Relaxed structures from a DFT study of P on Ge's site at the perfect screw dislocation in Ge (Fd-3m)

They can include metastable forms and reference structures, such as a clean host or a free molecule. Learned potentials proposed many of the starting structures, and made any amorphous part.

The defect in the dipole's cell (Ge575P, charge +1), relaxed in r2SCAN:
576
Lattice="21.2816 -19.7002 2.0054 20.7081 19.7002 -2.014 0 0 16.0607" pbc="T T T"
Ge 30.173 10.25 -1.007
Ge 27.839 9.48 -0.774
Ge 13.868 6.903 -0.661
Ge 13.872 9.362 -0.726
Ge 25.522 6.194 -0.56
Ge 16.189 10.206 -0.585
Ge 23.176 10.285 -0.568
Ge 16.188 12.668 -0.553
Ge 25.489 13.589 -0.609
Ge 18.554 6.138 -0.489
Ge 20.869 6.983 -0.478
Ge 20.858 9.442 -0.524
Ge 23.168 12.747 -0.517
Ge 18.503 13.506 -0.476
Ge 18.588 3.681 -0.342
Ge 18.481 15.964 -0.34
Ge 20.786 16.82 -0.317
Ge 20.722 19.275 -0.061
Ge 14.191 -0.474 0.049
Ge 16.449 0.38 -0.033
Ge 40.818 0.402 -0.002
Ge 5.841 0.471 0.081
Ge 30.061 0.54 0.306
Ge 25.75 -3.666 0.411
Ge 14.117 -2.938 0.372
Ge 5.715 2.92 0.371
Ge 36.044 3.611 0.375
P 33.781 2.747 0.509
Ge 28.069 -2.821 0.559
Ge 8.048 3.671 0.627
Ge 11.827 -6.296 0.745
Ge 11.837 -3.876 0.666
Ge 8.047 6.15 0.73
Ge 30.463 -6.969 0.869
Ge 31.345 6.979 0.872
Ge 31.36 9.439 0.949
Ge 10.361 9.421 1.008
Ge 9.474 -6.988 1.081
Ge 10.362 6.953 1.089
Ge 32.777 -6.167 1.225
Ge 28.995 6.28 1.217
Ge 12.697 10.194 1.233
Ge 32.774 -3.686 1.333
Ge 28.981 3.861 1.3
Ge 26.677 10.289 1.285
Ge 26.676 12.758 1.345
Ge 7.066 -2.776 1.436
Ge 12.754 2.798 1.404
Ge 15.051 6.107 1.397
Ge 17.363 9.402 1.439
Ge 24.35 9.471 1.422
Ge 15.01 13.493 1.436
Ge 15.072 3.645 1.55
Ge 22.042 6.167 1.537
Ge 17.371 6.943 1.491
Ge 24.357 7.012 1.457
Ge 19.68 10.243 1.482
Ge 19.67 12.701 1.526
Ge 21.984 13.545 1.516
Ge 4.752 -3.643 1.56
Ge 35.101 -2.924 1.569
Ge 26.704 2.918 1.593
Ge 10.756 -0.568 1.672
Ge 19.762 2.857 1.702
Ge 22.068 3.708 1.678
Ge 21.952 16.002 1.66
Ge 34.995 -0.467 1.887
Ge 26.63 0.454 1.915
Ge 17.541 -0.453 2.036
Ge 24.372 -0.4 1.996
Ge 2.295 0.438 1.983
Ge 12.972 0.369 1.963
Ge 19.842 0.403 1.983
Ge 37.317 0.37 1.981
Ge 6.976 -0.341 2.112
Ge 20.041 -16.843 2.27
Ge 22.347 -15.984 2.294
Ge 22.234 -3.702 2.303
Ge 17.596 -2.91 2.278
Ge 24.54 -2.847 2.348
Ge 37.23 2.812 2.348
Ge 22.322 -13.526 2.43
Ge 19.952 -7.006 2.438
Ge 22.267 -6.161 2.448
Ge 15.288 -3.755 2.382
Ge 4.545 3.74 2.385
Ge 17.652 -12.782 2.472
Ge 24.637 -12.685 2.508
Ge 17.64 -10.314 2.526
Ge 24.634 -10.225 2.543
Ge 19.962 -9.469 2.482
Ge 15.303 -6.212 2.522
Ge 15.314 -13.607 2.563
Ge 26.955 -6.923 2.62
Ge 10.627 -2.893 2.613
Ge 12.987 -9.494 2.734
Ge 26.952 -9.381 2.684
Ge 12.99 -7.044 2.74
Ge 29.309 -3.656 2.696
Ge 32.547 3.662 2.684
Ge 29.294 -6.13 2.814
Ge 9.201 3.007 2.761
Ge 32.551 6.136 2.793
Ge 30.094 0.585 2.94
Ge 9.105 0.597 3.045
Ge 30.174 10.267 3.017
Ge 33.981 -7.051 3.231
Ge 8.3 -6.132 3.161
Ge 30.186 2.994 3.213
Ge 11.55 6.114 3.168
Ge 8.317 -3.657 3.28
Ge 11.554 3.643 3.313
Ge 27.842 7.022 3.289
Ge 13.864 9.4 3.296
Ge 27.844 9.482 3.273
Ge 31.619 -2.897 3.364
Ge 13.873 6.933 3.362
Ge 16.189 10.218 3.427
Ge 23.172 10.277 3.445
Ge 25.485 13.576 3.393
Ge 18.546 6.131 3.523
Ge 25.521 6.2 3.463
Ge 20.863 6.976 3.533
Ge 20.855 9.435 3.487
Ge 16.18 12.679 3.458
Ge 23.166 12.737 3.494
Ge 18.497 13.515 3.541
Ge 36.279 -3.744 3.579
Ge 3.547 -2.839 3.628
Ge 16.264 2.818 3.617
Ge 25.539 3.743 3.595
Ge 38.591 -2.914 3.689
Ge 23.235 2.892 3.71
Ge 18.576 3.671 3.669
Ge 18.472 15.975 3.679
Ge 20.778 16.825 3.703
Ge 38.544 -0.458 3.935
Ge 27.961 -0.348 3.867
Ge 3.382 -0.395 3.981
Ge 21.004 -0.422 4.022
Ge 16.31 0.372 3.989
Ge 23.286 0.438 3.992
Ge 33.961 0.361 4.016
Ge 40.842 0.401 3.984
Ge 20.699 19.279 3.983
Ge 13.991 -0.49 4.098
Ge 5.639 0.458 4.063
Ge 23.521 -16.809 4.273
Ge 18.844 -16.026 4.3
Ge 18.765 -3.732 4.302
Ge 21.07 -2.878 4.279
Ge 31.746 -0.576 4.31
Ge 21.15 -12.722 4.448
Ge 18.791 -6.19 4.439
Ge 25.74 -3.644 4.422
Ge 14.114 -2.938 4.387
Ge 5.713 2.921 4.388
Ge 36.075 3.649 4.429
Ge 18.832 -13.568 4.459
Ge 25.808 -13.504 4.518
Ge 21.14 -10.261 4.492
Ge 23.46 -9.419 4.534
Ge 16.477 -7.028 4.516
Ge 23.452 -6.956 4.482
Ge 28.057 -2.782 4.542
Ge 14.172 -12.779 4.627
Ge 16.483 -9.488 4.55
Ge 25.772 -6.111 4.58
Ge 11.781 -3.688 4.643
Ge 33.77 2.784 4.568
Ge 28.129 -12.688 4.693
Ge 14.167 -10.323 4.691
Ge 28.129 -10.231 4.708
Ge 11.782 -6.167 4.747
Ge 7.992 3.859 4.683
Ge 8.002 6.279 4.761
Ge 30.466 -6.988 4.892
Ge 31.351 6.946 4.89
Ge 30.459 -9.449 4.964
Ge 10.365 9.427 5.025
Ge 31.358 9.418 4.957
Ge 9.468 -6.967 5.109
Ge 10.357 6.966 5.098
Ge 32.821 -6.301 5.227
Ge 29.037 6.15 5.245
Ge 32.831 -3.881 5.307
Ge 12.694 10.209 5.281
Ge 26.659 10.315 5.3
Ge 7.077 -2.819 5.417
Ge 29.039 3.673 5.358
Ge 15.051 6.092 5.41
Ge 24.344 9.471 5.439
Ge 26.659 12.771 5.365
Ge 12.765 2.76 5.451
Ge 17.37 6.938 5.507
Ge 24.347 7.012 5.475
Ge 17.362 9.402 5.451
Ge 19.683 10.241 5.495
Ge 19.675 12.701 5.536
Ge 15.016 13.481 5.466
Ge 21.991 13.548 5.527
Ge 4.758 -3.663 5.56
Ge 35.11 -2.943 5.597
Ge 26.707 2.918 5.608
Ge 15.082 3.624 5.57
Ge 22.033 6.171 5.551
Ge 9.073 0.55 5.687
Ge 19.753 2.858 5.713
Ge 22.059 3.713 5.691
Ge 21.963 16.009 5.669
Ge 35.19 -0.483 5.923
Ge 26.829 0.471 5.896
Ge 17.535 -0.457 6.001
Ge 6.858 -0.39 5.976
Ge 24.51 -0.392 6.005
Ge 19.818 0.403 5.971
Ge 37.447 0.373 6.002
Ge 12.855 0.325 6.127
Ge 2.291 0.435 6.051
Ge 20.033 -16.846 6.271
Ge 22.343 -15.995 6.298
Ge 22.246 -3.69 6.323
Ge 17.588 -2.912 6.283
Ge 22.326 -13.536 6.443
Ge 15.283 -3.761 6.4
Ge 24.558 -2.838 6.375
Ge 37.285 2.816 6.357
Ge 4.537 3.739 6.395
Ge 17.661 -12.753 6.494
Ge 24.642 -12.693 6.522
Ge 17.653 -10.294 6.544
Ge 19.971 -9.453 6.501
Ge 19.961 -6.994 6.458
Ge 15.302 -6.219 6.529
Ge 22.277 -6.149 6.467
Ge 15.343 -13.592 6.597
Ge 24.632 -10.234 6.557
Ge 26.949 -6.953 6.627
Ge 9.202 2.873 6.629
Ge 12.98 -9.496 6.719
Ge 26.958 -9.419 6.692
Ge 12.98 -7.035 6.704
Ge 29.269 -3.665 6.677
Ge 32.5 3.643 6.708
Ge 29.273 -6.136 6.821
Ge 10.628 -3.022 6.776
Ge 32.528 6.115 6.832
Ge 31.72 -0.62 6.948
Ge 30.173 10.248 7.026
Ge 10.727 -0.613 7.061
Ge 8.279 -6.127 7.188
Ge 31.621 -3.03 7.229
Ge 11.529 6.108 7.176
Ge 33.976 -7.033 7.3
Ge 8.278 -3.658 7.33
Ge 11.512 3.634 7.297
Ge 27.832 7.029 7.254
Ge 13.872 9.362 7.305
Ge 27.838 9.48 7.256
Ge 30.196 2.873 7.381
Ge 13.868 6.903 7.37
Ge 16.189 10.205 7.445
Ge 25.489 13.588 7.422
Ge 18.555 6.139 7.541
Ge 25.521 6.194 7.47
Ge 20.858 9.442 7.506
Ge 23.176 10.285 7.464
Ge 16.189 12.666 7.477
Ge 23.168 12.746 7.513
Ge 36.282 -3.763 7.597
Ge 3.568 -2.842 7.633
Ge 16.284 2.826 7.645
Ge 25.533 3.737 7.613
Ge 20.87 6.982 7.553
Ge 18.504 13.504 7.555
Ge 38.585 -2.914 7.716
Ge 23.227 2.891 7.716
Ge 18.59 3.681 7.69
Ge 18.481 15.962 7.688
Ge 20.786 16.82 7.713
Ge 33.851 0.319 7.87
Ge 38.538 -0.461 7.997
Ge 3.523 -0.393 8.003
Ge 20.98 -0.422 8.01
Ge 27.849 -0.391 8.028
Ge 16.449 0.38 7.998
Ge 23.28 0.435 7.957
Ge 40.818 0.403 8.028
Ge 20.723 19.275 7.968
Ge 14.191 -0.474 8.079
Ge 5.841 0.47 8.112
Ge 23.51 -16.807 8.294
Ge 18.877 -16.021 8.324
Ge 18.756 -3.726 8.314
Ge 21.062 -2.876 8.29
Ge 30.066 0.547 8.316
Ge 25.75 -3.665 8.441
Ge 14.117 -2.939 8.403
Ge 5.712 2.919 8.4
Ge 36.076 3.625 8.42
Ge 18.843 -13.564 8.471
Ge 25.81 -13.503 8.543
Ge 21.156 -12.72 8.459
Ge 21.145 -10.262 8.506
Ge 23.462 -9.42 8.548
Ge 16.467 -7.029 8.534
Ge 23.452 -6.961 8.498
Ge 18.783 -6.186 8.454
Ge 33.765 2.752 8.548
Ge 14.151 -12.772 8.644
Ge 16.476 -9.488 8.568
Ge 25.772 -6.127 8.593
Ge 28.069 -2.819 8.587
Ge 14.148 -10.304 8.705
Ge 11.838 -3.876 8.697
Ge 8.046 3.67 8.657
Ge 28.123 -12.666 8.76
Ge 28.126 -10.212 8.754
Ge 11.828 -6.296 8.776
Ge 8.046 6.15 8.761
Ge 30.462 -6.973 8.9
Ge 31.35 6.969 8.912
Ge 30.463 -9.44 8.98
Ge 10.36 9.42 9.039
Ge 31.361 9.43 8.982
Ge 9.475 -6.989 9.112
Ge 10.361 6.952 9.12
Ge 28.997 6.277 9.246
Ge 32.776 -6.172 9.258
Ge 28.985 3.859 9.329
Ge 12.697 10.192 9.266
Ge 26.678 10.287 9.317
Ge 32.776 -3.692 9.36
Ge 12.754 2.798 9.434
Ge 15.052 6.107 9.427
Ge 26.676 12.756 9.377
Ge 7.066 -2.778 9.468
Ge 17.372 6.942 9.522
Ge 24.358 7.01 9.49
Ge 17.363 9.401 9.47
Ge 24.351 9.47 9.454
Ge 19.68 10.242 9.513
Ge 15.014 13.482 9.473
Ge 21.984 13.544 9.547
Ge 4.751 -3.643 9.59
Ge 35.11 -2.945 9.61
Ge 26.707 2.919 9.621
Ge 15.072 3.645 9.581
Ge 22.043 6.167 9.569
Ge 19.671 12.7 9.557
Ge 10.755 -0.568 9.703
Ge 19.764 2.858 9.735
Ge 22.072 3.708 9.713
Ge 21.952 16.002 9.69
Ge 34.995 -0.498 9.892
Ge 26.632 0.455 9.942
Ge 24.374 -0.399 10.025
Ge 2.295 0.438 10.014
Ge 12.972 0.369 9.994
Ge 19.843 0.403 10.014
Ge 37.309 0.372 10.006
Ge 17.542 -0.454 10.067
Ge 6.976 -0.342 10.144
Ge 20.045 -16.842 10.298
Ge 22.349 -15.984 10.323
Ge 22.236 -3.699 10.333
Ge 17.596 -2.911 10.308
Ge 15.288 -3.755 10.413
Ge 24.541 -2.845 10.378
Ge 37.265 2.82 10.369
Ge 4.544 3.74 10.416
Ge 22.323 -13.526 10.46
Ge 17.66 -12.764 10.503
Ge 24.637 -12.685 10.538
Ge 19.968 -9.46 10.512
Ge 19.956 -7.001 10.469
Ge 22.27 -6.157 10.479
Ge 15.34 -13.607 10.595
Ge 17.65 -10.303 10.556
Ge 24.635 -10.224 10.573
Ge 15.302 -6.212 10.552
Ge 10.626 -2.894 10.643
Ge 26.952 -9.38 10.715
Ge 26.956 -6.922 10.65
Ge 29.31 -3.655 10.724
Ge 32.545 3.639 10.698
Ge 12.987 -9.497 10.764
Ge 12.99 -7.046 10.77
Ge 29.295 -6.128 10.843
Ge 9.2 3.007 10.791
Ge 32.55 6.105 10.834
Ge 30.094 0.595 10.954
Ge 9.104 0.597 11.076
Ge 30.181 10.253 11.054
Ge 8.302 -6.138 11.194
Ge 30.199 3.001 11.246
Ge 11.55 6.114 11.199
Ge 33.982 -7.053 11.264
Ge 8.318 -3.66 11.312
Ge 11.553 3.642 11.344
Ge 27.847 7.016 11.32
Ge 13.865 9.398 11.327
Ge 27.847 9.477 11.304
Ge 31.622 -2.894 11.39
Ge 13.873 6.932 11.393
Ge 25.485 13.576 11.424
Ge 25.526 6.198 11.495
Ge 20.855 9.434 11.518
Ge 16.19 10.213 11.461
Ge 23.173 10.276 11.476
Ge 16.182 12.673 11.493
Ge 23.167 12.736 11.525
Ge 36.286 -3.759 11.614
Ge 16.264 2.817 11.648
Ge 25.553 3.741 11.631
Ge 18.547 6.13 11.555
Ge 20.863 6.975 11.564
Ge 18.497 13.513 11.572
Ge 38.594 -2.918 11.718
Ge 3.547 -2.839 11.659
Ge 23.245 2.892 11.745
Ge 18.576 3.67 11.7
Ge 18.474 15.973 11.709
Ge 20.779 16.824 11.734
Ge 27.968 -0.345 11.892
Ge 38.546 -0.461 11.952
Ge 3.382 -0.395 12.011
Ge 16.31 0.371 12.019
Ge 23.289 0.438 12.023
Ge 33.973 0.362 12.023
Ge 40.843 0.4 12.013
Ge 20.699 19.278 12.013
Ge 13.991 -0.491 12.129
Ge 21.006 -0.421 12.053
Ge 5.639 0.458 12.094
Ge 23.521 -16.809 12.304
Ge 18.868 -16.027 12.341
Ge 18.765 -3.731 12.333
Ge 21.071 -2.877 12.309
Ge 31.754 -0.565 12.316
Ge 14.113 -2.939 12.418
Ge 5.713 2.921 12.419
Ge 36.079 3.649 12.438
Ge 18.837 -13.567 12.487
Ge 25.808 -13.503 12.549
Ge 21.153 -12.72 12.479
Ge 21.143 -10.259 12.522
Ge 16.477 -7.029 12.547
Ge 23.454 -6.954 12.513
Ge 18.791 -6.189 12.47
Ge 25.743 -3.641 12.452
Ge 14.168 -12.787 12.65
Ge 16.482 -9.489 12.58
Ge 23.463 -9.416 12.565
Ge 25.775 -6.108 12.61
Ge 28.059 -2.777 12.569
Ge 33.774 2.784 12.596
Ge 28.13 -12.687 12.724
Ge 14.167 -10.331 12.72
Ge 28.13 -10.229 12.738
Ge 11.78 -3.689 12.673
Ge 7.992 3.859 12.714
Ge 11.782 -6.169 12.777
Ge 8.002 6.279 12.792
Ge 30.467 -6.986 12.921
Ge 31.367 6.924 12.923
Ge 30.459 -9.447 12.994
Ge 31.365 9.4 12.999
Ge 9.47 -6.976 13.143
Ge 10.357 6.967 13.129
Ge 10.365 9.428 13.055
Ge 32.822 -6.298 13.258
Ge 32.832 -3.875 13.336
Ge 29.045 6.148 13.279
Ge 12.694 10.21 13.311
Ge 26.659 10.313 13.329
Ge 7.076 -2.819 13.447
Ge 29.067 3.67 13.39
Ge 15.051 6.09 13.44
Ge 26.659 12.769 13.395
Ge 12.764 2.76 13.481
Ge 17.37 6.936 13.538
Ge 24.349 7.011 13.505
Ge 17.363 9.399 13.484
Ge 24.345 9.471 13.469
Ge 19.683 10.24 13.526
Ge 15.015 13.483 13.498
Ge 4.758 -3.664 13.591
Ge 35.111 -2.946 13.627
Ge 26.728 2.917 13.647
Ge 15.081 3.623 13.6
Ge 22.034 6.171 13.582
Ge 19.675 12.701 13.567
Ge 21.991 13.548 13.558
Ge 9.073 0.55 13.717
Ge 19.754 2.858 13.744
Ge 22.061 3.713 13.721
Ge 21.964 16.008 13.7
Ge 35.198 -0.476 13.933
Ge 26.836 0.468 13.924
Ge 17.536 -0.457 14.032
Ge 6.858 -0.39 14.007
Ge 24.514 -0.39 14.035
Ge 19.819 0.403 14.001
Ge 37.456 0.364 14.024
Ge 2.291 0.435 14.083
Ge 12.855 0.325 14.158
Ge 20.043 -16.848 14.31
Ge 22.351 -15.994 14.336
Ge 17.587 -2.912 14.314
Ge 15.283 -3.762 14.431
Ge 22.248 -3.689 14.353
Ge 24.56 -2.837 14.405
Ge 37.273 2.804 14.366
Ge 4.541 3.74 14.428
Ge 22.329 -13.534 14.474
Ge 17.664 -12.753 14.52
Ge 19.972 -9.453 14.531
Ge 19.961 -6.994 14.488
Ge 22.278 -6.149 14.497
Ge 15.346 -13.592 14.618
Ge 24.644 -12.69 14.554
Ge 17.654 -10.293 14.573
Ge 24.635 -10.23 14.588
Ge 15.302 -6.22 14.559
Ge 12.98 -9.497 14.746
Ge 26.962 -9.413 14.722
Ge 12.979 -7.037 14.734
Ge 26.954 -6.945 14.658
Ge 29.278 -3.647 14.706
Ge 9.202 2.874 14.659
Ge 10.628 -3.022 14.806
Ge 32.541 3.6 14.774
Ge 29.281 -6.124 14.85
Ge 32.546 6.099 14.88
Ge 31.712 -0.583 14.96
Ge 10.726 -0.613 15.091
Ge 8.279 -6.128 15.217
Ge 11.53 6.108 15.206
Ge 33.976 -7.032 15.33
Ge 31.637 -3.007 15.26
Ge 11.513 3.635 15.327
Ge 27.834 7.029 15.282
Ge 8.277 -3.658 15.359
Ge 30.208 2.86 15.435
Ge 36.282 -3.759 15.628
Ge 25.538 3.737 15.642
Ge 38.587 -2.915 15.746
Ge 3.569 -2.842 15.664
Ge 16.282 2.826 15.674
Ge 23.23 2.891 15.745
Ge 33.861 0.334 15.907
Ge 38.538 -0.462 16.027
Ge 3.523 -0.394 16.033
Ge 20.981 -0.422 16.04
Ge 23.282 0.435 15.987
Ge 27.845 -0.395 16.061
Ge 23.515 -16.807 16.329
Ge 18.756 -3.726 16.344
Ge 21.062 -2.876 16.32
Ge 18.87 -16.022 16.36
Ge 18.841 -13.566 16.498
Ge 21.156 -12.721 16.49
Ge 21.144 -10.263 16.536
Ge 23.452 -6.962 16.529
Ge 18.783 -6.186 16.484
Ge 25.811 -13.501 16.573
Ge 16.476 -9.489 16.596
Ge 23.461 -9.421 16.579
Ge 16.467 -7.029 16.564
Ge 25.772 -6.127 16.624
Ge 14.154 -12.766 16.663
Ge 14.148 -10.299 16.734
Ge 28.125 -12.664 16.791
Ge 28.127 -10.21 16.784
Ge 30.464 -9.438 17.01
